Relaxed surfaces of Li3Cu4Si2 (P-3m1)

Miller indices refer to the conventional cell with roughly a = 4.1 Å, c = 7.6 Å. A slab's termination, or an adsorbate's site, needn't be the most stable one. Unless it was free, the lattice is the bulk crystal's, which may come from another functional.

A (31-41) slab (44 Cu, 33 Li and 22 Si atoms), relaxed in r2SCAN:
99
Lattice="8.6041 0 0 2.0335 12.9155 0 0 0 24.7695" pbc="T T F"
Si 6.252 0.569 7.204
Li 7.404 10.902 7.214
Li 1.862 3.083 7.336
Li 4.874 6.993 7.368
Cu 8.34 1.558 7.584
Cu 2.776 5.718 7.592
Cu 6.201 2.801 7.774
Si 4.284 4.077 8.038
Cu 9.866 12.019 8.04
Si 1.428 0.076 8.132
Li 8.783 6.294 8.132
Li 3.105 10.194 8.064
Li 3.921 1.321 8.198
Cu 7.032 8.133 8.192
Cu 9.293 9.193 8.408
Cu 6.402 5.176 8.487
Si 2.462 7.587 8.908
Cu 5.113 11.537 8.939
Si 8.138 3.55 8.955
Cu 4.65 8.637 9.343
Cu 7.489 12.517 9.251
Li 1.841 4.665 9.515
Li 7.463 0.919 9.637
Cu 1.177 1.922 9.708
Li 6.842 9.903 9.693
Cu 4.149 5.829 9.765
Si 6.279 6.946 10.039
Si 9.162 10.933 10.005
Cu 3.552 3.053 10.148
Cu 2.749 12.022 10.224
Li 5.762 3.955 10.358
Li 8.639 8.037 10.386
Li 2.908 0.371 10.562
Cu 2.287 9.311 10.611
Cu 7.945 5.277 10.656
Si 5.228 1.411 10.954
Si 4.458 10.417 10.972
Cu 1.827 6.542 11.088
Cu 7.532 2.607 11.277
Li 3.919 7.619 11.428
Li 6.734 11.647 11.413
Li 1.076 3.631 11.597
Cu 6.082 8.685 11.683
Cu 8.971 12.701 11.706
Si 3.349 4.795 11.868
Si 0.529 0.893 11.953
Cu 5.538 5.896 12.132
Cu 8.456 9.905 12.085
Li 2.87 2.113 12.317
Li 2.033 11.04 12.385
Li 7.768 7.051 12.453
Cu 5.099 3.268 12.638
Cu 4.215 12.174 12.684
Si 1.505 8.271 12.817
Si 7.289 4.368 12.901
Cu 4.556 0.478 13.086
Cu 3.7 9.378 13.063
Li 0.958 5.533 13.173
Li 6.718 1.545 13.342
Li 5.937 10.432 13.356
Cu 3.106 6.557 13.493
Cu 8.81 2.622 13.682
Si 5.409 7.752 13.815
Si 8.213 11.662 13.797
Cu 2.693 3.886 14.113
Li 7.73 8.793 14.207
Cu 10.384 12.768 14.158
Li 1.999 1.126 14.383
Li 4.875 5.209 14.411
Cu 9.922 10.057 14.545
Cu 7.086 6.11 14.621
Si 4.358 2.218 14.731
Si 3.509 11.146 14.765
Cu 6.488 3.335 15.004
Cu 9.461 7.241 15.061
Li 3.175 8.245 15.132
Li 5.829 12.176 15.076
Li 8.797 4.498 15.254
Cu 5.988 0.527 15.427
Cu 5.182 9.562 15.518
Si 2.499 5.613 15.814
Cu 7.558 10.542 15.83
Si 8.176 1.577 15.862
Cu 4.236 3.987 16.282
Cu 3.378 12.886 16.361
Cu 3.606 1.03 16.577
Li 1.854 2.87 16.638
Li 6.717 7.843 16.571
Si 9.21 9.088 16.637
Si 6.354 5.087 16.732
Cu 2.805 10.06 16.73
Li 9.566 11.885 16.706
Cu 4.437 6.363 16.995
Cu 7.861 3.446 17.178
Cu 2.297 7.606 17.186
Li 5.764 2.17 17.402
Li 8.776 6.08 17.434
Si 4.385 8.595 17.565
Li 5.267 11.177 17.555

A (01-13) slab (24 Cu, 18 Li and 12 Si atoms), relaxed in r2SCAN:
54
Lattice="4.019 0 0 -2.0095 12.9192 0 0 0 24.5403" pbc="T T F"
Li 2.008 7.295 6.512
Li 2.008 1.795 6.977
Li 2.008 12.79 7.04
Si 2.007 4.515 7.103
Cu -0.002 3.318 7.249
Si 2.008 10.044 7.17
Cu -0.002 5.816 7.333
Cu -0.001 8.731 7.372
Cu -0.002 11.262 7.362
Cu 2.009 5.969 8.987
Si 2.009 0.056 9.053
Cu -0.001 1.436 9.083
Li 2.008 2.94 9.214
Si -0.001 7.25 9.217
Cu 2.008 8.624 9.157
Cu 2.009 11.501 9.19
Li -0.001 4.459 9.352
Li -0.001 10.068 9.374
Li 0 0.077 11.157
Cu 2.01 1.421 11.186
Li 2.009 7.18 11.204
Cu 0 8.627 11.24
Si 2.01 10.076 11.21
Cu 0.001 11.581 11.214
Si 0 2.81 11.277
Cu 2.009 4.172 11.42
Li 0 5.687 11.369
Cu 2.01 11.56 13.121
Li 0 10.045 13.171
Si 2.01 0.003 13.263
Cu -0.001 4.152 13.326
Si 2.009 5.657 13.33
Cu 0 7.105 13.301
Li 2.01 8.552 13.336
Cu 0 1.392 13.354
Li 2.009 2.736 13.383
Li 0.001 5.664 15.166
Li 0.001 11.273 15.188
Si 0.001 8.482 15.323
Li 2.011 12.792 15.327
Cu 2.01 4.231 15.35
Cu 2.011 7.108 15.383
Cu 2.011 1.377 15.458
Si 0.001 2.757 15.487
Cu 2.01 9.763 15.553
Cu 0.002 4.47 17.179
Cu 0.001 7.002 17.169
Cu 0.002 9.916 17.207
Cu 0.002 12.415 17.291
Si 2.011 5.688 17.37
Si 2.012 11.217 17.437
Li 2.011 2.943 17.5
Li 0.002 1.018 17.563
Li 2.011 8.437 18.028
